Relaxed crystal structures

VRuP2 (P21/m), relaxed in r2SCAN:
{"group": "P2_1/m", "cell": {"a": 5.468, "b": 3.232, "c": 6.134, "beta": 89.9}, "sites": [["V", "2e", 0.0024, 0.25, 0.1911], ["Ru", "2e", 0.4982, 0.25, 0.2912], ["P", "2e", 0.1852, 0.25, 0.5704], ["P", "2e", 0.6844, 0.25, 0.9337]]}

Ru2Rh (Cmcm), relaxed in r2SCAN:
{"group": "Cmcm", "cell": {"a": 2.704, "b": 14.061, "c": 4.278}, "sites": [["Ru", "4c", 0, 0.0533, 0.25], ["Ru", "4c", 0, 0.3909, 0.25], ["Rh", "4c", 0, 0.722, 0.25]]}

Ru4Rh3 (P63/m), relaxed in r2SCAN:
{"group": "P6_3/m", "cell": {"a": 7.166, "c": 4.275}, "sites": [["Ru", "2c", "1/3", "2/3", 0.25], ["Ru", "6h", 0.4797, 0.0953, 0.25], ["Rh", "6h", 0.0445, 0.8048, 0.25]]}

Ru4Rh3 (P-3m1), relaxed in r2SCAN:
{"group": "P-3m1", "cell": {"a": 2.695, "c": 15.129}, "sites": [["Rh", "1a", 0, 0, 0], ["Rh", "2d", "1/3", "2/3", 0.1469], ["Ru", "2d", "1/3", "2/3", 0.7103], ["Ru", "2d", "1/3", "2/3", 0.4294]]}
